Relaxed structures: Pnma LaInO3(001) on R-3m KErS2(10-14)

2 cells of LaInO3(001) on 3 of KErS2(10-14), with [010] along [20-2-1]; the film is strained by +4.5% and +0.5% in the plane and −2.5% along its normal. The learned potential PET-MAD placed the film on the substrate, for up to three pairs of terminations. DFT then relaxed up to 6 Å on each side of the interface, with the rest of the substrate held and the rest of the film rigid, and the same atoms of each slab alone.

The interface (21 Er, 28 In, 21 K, 28 La, 84 O and 42 S atoms), relaxed in r2SCAN+rVV10:
224
Lattice="0 8.597 0 -11.9386 0 0 0 0 51.84" pbc="T T F"
K -11.933 6.032 6.594
K -7.953 6.032 6.594
K -3.974 6.032 6.594
S -9.946 8.497 6.59
S -5.966 8.497 6.59
S -1.987 8.497 6.59
S -9.947 3.563 6.948
S -5.967 3.563 6.948
S -1.988 3.563 6.948
Er -7.959 1.643 6.982
Er -3.979 1.643 6.982
Er 0 1.643 6.982
S -7.958 1.759 9.632
S -3.979 1.759 9.632
S 0.001 1.759 9.632
Er -9.949 3.681 9.7
Er -5.97 3.681 9.7
Er -1.99 3.681 9.7
K -9.947 7.913 9.701
K -5.967 7.913 9.701
K -1.988 7.913 9.701
S -7.959 5.531 9.877
S -3.98 5.531 9.877
S 0 5.531 9.877
S -9.949 3.672 12.482
S -5.969 3.672 12.482
S -1.99 3.672 12.482
K -7.959 1.228 12.668
K -3.979 1.228 12.668
K 0 1.228 12.668
Er -7.959 5.527 12.668
Er -3.979 5.527 12.668
Er 0 5.527 12.668
S -9.949 7.382 12.854
S -5.969 7.382 12.854
S -1.99 7.382 12.854
S -7.959 5.514 15.395
S -3.979 5.514 15.395
S 0 5.514 15.395
K -9.949 3.071 15.581
K -5.969 3.071 15.581
K -1.99 3.071 15.581
Er -9.949 7.369 15.581
Er -5.969 7.369 15.581
Er -1.99 7.369 15.581
S -7.959 0.627 15.767
S -3.979 0.627 15.767
S 0 0.627 15.767
S -9.949 7.356 18.307
S -5.969 7.356 18.307
S -1.99 7.356 18.307
Er -7.959 0.614 18.493
Er -3.979 0.614 18.493
Er 0 0.614 18.493
K -7.959 4.913 18.493
K -3.979 4.913 18.493
K 0 4.913 18.493
S -9.949 2.469 18.68
S -5.969 2.469 18.68
S -1.99 2.469 18.68
S -7.966 0.611 21.212
S -3.965 0.618 21.225
S -0.022 0.617 21.263
Er -9.985 2.447 21.397
Er -5.942 2.455 21.38
S -7.975 4.348 21.406
K -9.995 6.792 21.393
K -5.934 6.777 21.367
Er -1.998 2.494 21.488
S -3.976 4.306 21.632
K -1.998 6.747 21.583
S -0.006 4.307 21.692
Er -7.932 4.447 23.948
S -9.805 2.519 24.128
S -6.114 2.502 24.077
K -4.109 0.073 24.249
K -7.942 0.061 24.287
K -11.871 0.08 24.435
S -2.04 2.47 24.393
Er -11.842 4.309 24.528
Er -4.144 4.306 24.464
S -9.866 6.228 24.507
S -6.037 6.192 24.454
S -2.095 6.082 24.912
O -11.147 4.053 26.522
O -4.589 4.135 26.602
O -4.679 0.312 26.779
O -10.74 0.412 26.812
La -3.848 6.619 27.361
La -3.49 2.164 27.549
La -9.576 2.328 27.459
La -9.96 6.617 27.46
In -6.489 4.392 27.663
O -6.184 6.536 27.744
O -0.301 6.612 27.714
In -6.513 0.132 27.767
In -0.742 4.45 27.821
In -0.578 0.175 27.862
O -7.046 2.271 27.896
O -1.115 2.279 28.177
O -8.574 4.779 28.352
O -8.466 8.231 28.532
O -2.531 8.279 28.596
O -2.572 4.994 28.662
O -5.661 4.565 29.583
O -11.557 4.679 29.58
O -9.87 2.274 29.734
O -11.58 8.466 29.696
O -5.654 8.528 29.66
O -3.914 2.278 29.786
La -6.895 6.55 30.262
La -0.99 6.574 30.307
In -9.592 0.132 30.395
In -3.659 0.129 30.427
In -9.601 4.427 30.369
In -3.677 4.434 30.415
La -6.29 2.282 30.562
La -0.296 2.289 30.617
O -9.308 6.565 30.923
O -3.43 6.591 30.989
O -7.87 3.896 31.525
O -1.897 3.905 31.541
O -7.887 0.713 31.559
O -1.908 0.698 31.558
O -10.792 0.697 32.137
O -4.822 0.697 32.137
O -10.793 3.896 32.137
O -4.824 3.896 32.137
O -6.367 6.594 32.603
O -0.398 6.594 32.603
La -9.241 2.296 33.109
La -3.272 2.296 33.109
In -6.615 0.147 33.228
In -0.646 0.147 33.228
In -6.616 4.443 33.229
In -0.647 4.443 33.229
La -9.962 6.593 33.352
La -3.993 6.593 33.352
O -6.864 2.295 33.854
O -0.895 2.295 33.854
O -8.407 4.992 34.321
O -2.438 4.992 34.321
O -8.408 8.195 34.321
O -2.439 8.195 34.321
O -11.393 4.992 34.927
O -5.424 4.992 34.927
O -11.39 8.192 34.925
O -5.421 8.192 34.925
O -9.85 2.296 35.393
O -3.881 2.296 35.393
La -6.976 6.593 35.897
La -1.007 6.593 35.897
In -9.599 0.147 36.019
In -3.63 0.147 36.019
In -9.601 4.444 36.02
In -3.631 4.444 36.02
La -6.255 2.297 36.138
La -0.285 2.297 36.138
O -9.352 6.593 36.646
O -3.383 6.593 36.646
O -7.807 0.696 37.11
O -1.838 0.696 37.11
O -7.807 3.895 37.111
O -1.838 3.895 37.111
O -10.792 0.697 37.718
O -4.822 0.697 37.718
O -10.793 3.896 37.718
O -4.824 3.896 37.718
O -6.367 6.594 38.184
O -0.398 6.594 38.184
La -9.241 2.296 38.69
La -3.272 2.296 38.69
In -6.615 0.147 38.809
In -0.646 0.147 38.809
In -6.616 4.443 38.81
In -0.647 4.443 38.81
La -9.962 6.593 38.933
La -3.993 6.593 38.933
O -6.864 2.295 39.435
O -0.895 2.295 39.435
O -8.407 4.992 39.902
O -2.438 4.992 39.902
O -8.408 8.195 39.902
O -2.439 8.195 39.902
O -11.364 5.025 40.497
O -5.395 5.025 40.497
O -11.36 8.162 40.493
O -5.39 8.162 40.493
O -9.872 2.295 41.005
O -3.903 2.295 41.005
La -6.96 6.598 41.464
La -0.991 6.598 41.464
In -9.609 0.157 41.61
In -3.639 0.157 41.61
In -9.612 4.435 41.61
In -3.642 4.435 41.61
La -6.261 2.294 41.77
La -0.292 2.294 41.77
O -9.275 6.591 42.259
O -3.306 6.591 42.259
O -7.719 0.557 42.488
O -1.75 0.557 42.488
O -7.736 4.008 42.5
O -1.767 4.008 42.5
O -10.769 0.639 43.385
O -4.799 0.639 43.385
O -10.775 3.951 43.382
O -4.806 3.951 43.382
O -6.218 6.593 44
O -0.249 6.593 44
In -6.683 0.144 44.306
In -0.713 0.144 44.306
In -6.684 4.449 44.303
In -0.714 4.449 44.303
La -9.166 2.302 44.412
La -3.197 2.302 44.412
La -9.619 6.599 44.512
La -3.65 6.599 44.512
O -6.839 2.293 44.614
O -0.87 2.293 44.614
O -8.545 4.667 45.209
O -2.575 4.667 45.209
O -8.546 8.525 45.212
O -2.577 8.525 45.212

The strained slab of Pnma LaInO3(001) alone (28 In, 28 La and 84 O atoms), relaxed in r2SCAN+rVV10:
140
Lattice="0 8.597 0 -11.9386 0 0 0 0 32" pbc="T T F"
O -10.639 0.379 6.816
O -4.67 0.378 6.816
O -10.643 4.222 6.812
O -4.673 4.221 6.813
O -6.363 6.598 7.379
O -0.395 6.599 7.378
La -9.557 2.304 7.5
La -3.588 2.303 7.5
La -10.007 6.601 7.642
La -4.037 6.603 7.641
In -6.534 0.155 7.72
In -0.564 0.155 7.72
In -6.534 4.445 7.718
In -0.566 4.445 7.717
O -7.031 2.299 8.006
O -1.061 2.3 8.006
O -8.419 4.948 8.635
O -2.449 4.949 8.636
O -8.414 8.243 8.64
O -2.445 8.244 8.64
O -11.486 4.856 9.532
O -5.518 4.852 9.534
O -11.48 8.332 9.53
O -5.51 8.331 9.529
O -9.915 2.3 9.768
O -3.946 2.299 9.768
La -6.964 6.596 10.271
La -0.995 6.597 10.271
In -9.592 0.151 10.408
In -3.624 0.151 10.408
In -9.595 4.449 10.407
In -3.625 4.449 10.407
La -6.283 2.303 10.555
La -0.314 2.301 10.555
O -9.339 6.597 10.992
O -3.37 6.597 10.992
O -7.836 0.725 11.517
O -1.866 0.724 11.517
O -7.838 3.876 11.518
O -1.868 3.876 11.518
O -10.793 0.701 12.12
O -4.824 0.701 12.12
O -10.795 3.9 12.12
O -4.826 3.9 12.12
O -6.369 6.598 12.586
O -0.399 6.598 12.586
La -9.243 2.301 13.092
La -3.273 2.301 13.092
In -6.616 0.152 13.211
In -0.647 0.152 13.211
In -6.618 4.448 13.212
In -0.649 4.448 13.212
La -9.964 6.597 13.335
La -3.995 6.597 13.335
O -6.865 2.299 13.837
O -0.896 2.299 13.837
O -8.409 4.996 14.304
O -2.44 4.996 14.304
O -8.409 8.199 14.304
O -2.44 8.199 14.304
O -11.395 4.996 14.91
O -5.425 4.996 14.91
O -11.391 8.197 14.908
O -5.422 8.197 14.908
O -9.851 2.3 15.377
O -3.882 2.3 15.377
La -6.978 6.597 15.88
La -1.008 6.597 15.88
In -9.601 0.152 16.002
In -3.631 0.152 16.002
In -9.602 4.448 16.003
In -3.633 4.448 16.003
La -6.256 2.301 16.122
La -0.287 2.301 16.122
O -9.353 6.598 16.629
O -3.384 6.598 16.629
O -7.809 0.701 17.093
O -1.839 0.701 17.093
O -7.809 3.9 17.095
O -1.839 3.9 17.095
O -10.793 0.701 17.701
O -4.824 0.701 17.701
O -10.795 3.9 17.702
O -4.826 3.9 17.702
O -6.369 6.598 18.168
O -0.399 6.598 18.168
La -9.243 2.301 18.673
La -3.273 2.301 18.673
In -6.616 0.152 18.792
In -0.647 0.152 18.792
In -6.618 4.448 18.793
In -0.649 4.448 18.793
La -9.964 6.597 18.916
La -3.995 6.597 18.916
O -6.865 2.299 19.418
O -0.896 2.299 19.418
O -8.409 4.996 19.885
O -2.44 4.996 19.885
O -8.409 8.199 19.885
O -2.44 8.199 19.885
O -11.366 5.03 20.48
O -5.396 5.03 20.48
O -11.361 8.167 20.477
O -5.392 8.167 20.477
O -9.873 2.299 20.988
O -3.904 2.299 20.988
La -6.961 6.603 21.447
La -0.992 6.603 21.447
In -9.61 0.161 21.593
In -3.641 0.161 21.593
In -9.613 4.44 21.593
In -3.644 4.44 21.593
La -6.263 2.298 21.753
La -0.294 2.298 21.753
O -9.276 6.595 22.242
O -3.307 6.595 22.242
O -7.721 0.561 22.471
O -1.751 0.561 22.471
O -7.737 4.013 22.483
O -1.768 4.013 22.483
O -10.77 0.643 23.369
O -4.801 0.643 23.369
O -10.777 3.955 23.365
O -4.807 3.955 23.365
O -6.22 6.598 23.983
O -0.25 6.598 23.983
In -6.684 0.148 24.289
In -0.715 0.148 24.289
In -6.685 4.454 24.286
In -0.716 4.454 24.286
La -9.168 2.306 24.395
La -3.199 2.306 24.395
La -9.62 6.604 24.495
La -3.651 6.604 24.495
O -6.841 2.297 24.597
O -0.872 2.297 24.597
O -8.546 4.671 25.192
O -2.577 4.671 25.192
O -8.547 8.53 25.195
O -2.578 8.53 25.195
